Relaxed point defects in ThTi2O6 (C2/m)

Each is one defect in a periodic cell, named by the atoms that it adds and removes. Nearby atoms may have rearranged, and its site needn't be the most stable one. Unless it was free, the lattice is the bulk crystal's, which may come from another functional.

F in place of one O atom (FO47Th8Ti16, atomic moments summing to 0.9 μB), loosely relaxed in r2SCAN:
72
Lattice="-9.8519 0 0.0183 3.4138 -7.6454 -6.1674 -3.4138 -7.6454 6.1674" pbc="T T T"
O -0.412 -7.655 -5.475
O 2.104 -7.654 -4.28
O -2.807 -9.58 -4.224
O -2.806 -5.721 -4.225
Ti -4.599 -9.573 -3.718
Ti 0.276 -7.651 -3.697
O -5.07 -7.646 -3.74
Ti -4.598 -5.731 -3.723
O -0.156 -5.727 -3.656
O -0.154 -9.574 -3.64
Ti -6.826 -7.651 -2.602
O -1.368 -11.482 -2.47
O -1.387 -7.647 -2.492
O -6.28 -5.766 -2.454
O -1.365 -3.817 -2.477
Ti -6.758 -11.442 -2.417
Ti -1.853 -9.569 -2.431
O -6.276 -9.526 -2.439
Ti -1.853 -5.722 -2.427
Ti -6.756 -3.854 -2.417
O -8.562 -11.486 -1.908
O -3.647 -9.549 -1.916
O -8.564 -7.646 -1.92
O -3.646 -5.745 -1.914
O -8.558 -3.816 -1.908
O -1.144 -13.43 -0.706
O -6.051 -11.468 -0.655
O -1.2 -9.552 -0.665
O -1.198 -5.741 -0.664
O -6.064 -3.842 -0.655
O -1.136 -1.873 -0.707
F -6.164 -7.643 -0.572
Th -4.939 -13.399 -0.001
Th -0.039 -11.476 -0.026
Th -0.002 -7.647 -0.016
Th -0.03 -3.823 -0.02
Th -4.951 -1.901 -0.011
Th -9.765 -0.004 0.016
Th -4.859 -9.624 0.053
Th -4.846 -5.671 0.06
O -3.775 -7.651 0.635
O -8.683 -13.342 0.681
O -3.724 -11.504 0.656
O -8.715 -9.573 0.684
O -8.714 -5.729 0.683
O -3.73 -3.784 0.658
O -8.68 -1.952 0.68
O -1.275 -11.515 1.931
O -6.232 -9.575 1.906
O -1.298 -7.652 1.897
O -6.234 -5.726 1.905
O -1.278 -3.779 1.928
Ti -8.025 -9.57 2.431
O -3.579 -9.564 2.432
Ti -3.088 -7.654 2.401
Ti -8.025 -5.734 2.431
O -3.585 -5.731 2.426
O -8.474 -11.471 2.542
Ti -3.062 -11.502 2.455
O -8.501 -7.651 2.493
O -8.478 -3.827 2.528
Ti -3.061 -3.798 2.457
O -4.793 -7.649 3.589
O -9.697 -9.559 3.688
Ti -5.264 -9.541 3.722
Ti -10.183 -7.642 3.73
Ti -5.266 -5.75 3.719
O -9.701 -5.743 3.682
O -7.042 -9.531 4.24
O -11.992 -7.645 4.215
O -7.046 -5.762 4.237
O -9.563 -7.646 5.506

F in place of one O atom (FO95Th16Ti32, charge +1), relaxed in r2SCAN:
144
Lattice="-9.8519 7.6454 0.0183 -9.8519 -7.6454 0.0183 -6.8276 0 12.3347" pbc="T T T"
Th -9.844 0 0.018
O -8.686 -5.724 0.687
O -13.607 -3.824 0.703
O -8.699 -1.921 0.701
O -13.608 0 0.698
O -3.78 0 0.698
O -8.699 1.921 0.701
O -13.607 3.824 0.703
O -8.687 5.724 0.687
O -6.226 -1.921 1.936
O -11.139 -0.001 1.942
O -1.307 0 1.907
O -6.226 1.919 1.936
O -11.139 -3.847 1.957
O -16.067 -1.914 1.956
O -16.067 1.912 1.956
O -11.139 3.846 1.957
Ti -8.015 -1.917 2.449
Ti -8.015 1.914 2.449
O -13.421 -5.733 2.534
Ti -12.933 -3.821 2.457
O -8.491 -3.838 2.538
Ti -17.853 -1.916 2.459
O -13.407 -1.913 2.529
O -18.345 0 2.495
Ti -12.93 -0.001 2.453
O -8.487 0 2.523
Ti -3.157 -0.001 2.456
Ti -17.853 1.913 2.459
O -13.407 1.912 2.529
Ti -12.933 3.819 2.457
O -8.491 3.837 2.539
O -13.421 5.733 2.534
Ti -20.103 0 3.591
O -9.709 -5.785 3.714
O -14.632 -3.816 3.697
O -9.713 -1.921 3.693
Ti -5.267 -1.931 3.744
O -14.627 0 3.689
Ti -10.187 0.001 3.748
O -4.79 0 3.667
O -9.714 1.92 3.693
Ti -5.267 1.932 3.744
O -14.632 3.815 3.696
O -9.709 5.784 3.714
Ti -10.181 -3.833 3.763
Ti -15.105 -1.903 3.765
Ti -15.105 1.904 3.765
Ti -10.181 3.834 3.763
O -11.968 -3.826 4.27
O -16.903 -1.889 4.275
O -7.055 -1.918 4.253
O -21.82 0 4.27
O -11.975 0 4.256
O -16.903 1.89 4.275
O -7.055 1.918 4.253
O -11.968 3.827 4.27
O -14.438 -5.735 5.512
O -9.475 -3.844 5.509
O -14.444 -1.908 5.525
O -9.515 -0.001 5.506
O -14.444 1.907 5.525
O -9.475 3.843 5.509
O -14.438 5.734 5.511
F -19.433 -0.001 5.601
Th -13.271 -3.824 6.187
Th -18.103 -1.971 6.246
Th -8.352 -1.899 6.172
Th -13.256 0 6.189
Th -3.429 0 6.163
Th -8.352 1.899 6.173
Th -18.103 1.97 6.245
Th -13.271 3.823 6.187
O -12.108 -5.739 6.848
O -17.053 0 6.849
O -7.177 0 6.845
O -12.108 5.739 6.848
O -16.994 -3.857 6.861
O -12.097 -1.915 6.851
O -12.097 1.915 6.851
O -16.995 3.857 6.861
O -14.55 -3.833 8.119
O -19.48 -1.91 8.096
O -9.628 -1.912 8.105
O -14.564 -0.001 8.102
O -4.701 -0.001 8.086
O -19.48 1.909 8.096
O -9.628 1.91 8.105
O -14.55 3.832 8.119
Ti -16.333 -3.846 8.643
Ti -21.274 -1.914 8.614
O -16.83 -1.92 8.644
Ti -11.422 -1.913 8.608
Ti -16.347 -0.001 8.619
Ti -6.491 -0.001 8.596
Ti -21.274 1.912 8.614
O -16.83 1.92 8.644
Ti -11.422 1.911 8.608
Ti -16.333 3.844 8.643
O -16.817 -5.738 8.703
O -11.895 -3.823 8.677
O -21.744 0 8.692
O -11.906 0 8.673
O -11.895 3.822 8.677
O -16.817 5.738 8.703
O -13.11 -5.734 9.839
O -13.117 -1.913 9.848
O -18.043 0 9.831
O -8.184 0 9.841
O -13.117 1.912 9.848
O -13.11 5.734 9.839
O -18.04 -3.823 9.859
Ti -13.587 -3.825 9.917
Ti -18.524 -1.91 9.917
Ti -8.674 -1.907 9.912
Ti -23.425 0.001 9.925
Ti -13.594 0.001 9.913
Ti -18.524 1.911 9.917
Ti -8.674 1.909 9.912
O -18.04 3.823 9.859
Ti -13.587 3.826 9.917
O -15.385 -3.818 10.43
O -20.309 -1.912 10.422
O -10.463 -1.906 10.42
O -25.222 0 10.432
O -15.395 0 10.412
O -20.309 1.912 10.422
O -10.463 1.906 10.42
O -15.385 3.818 10.43
O -17.84 -5.743 11.683
O -12.913 -3.83 11.672
O -17.841 -1.902 11.668
O -22.76 0 11.684
O -12.927 0 11.67
O -17.841 1.901 11.668
O -12.913 3.829 11.672
O -17.841 5.742 11.683
Th -11.764 -1.918 12.339
Th -26.496 0 12.332
Th -11.764 1.918 12.339
Th -16.695 -3.823 12.35
Th -21.596 -1.911 12.358
Th -21.596 1.91 12.358
Th -16.696 3.822 12.35
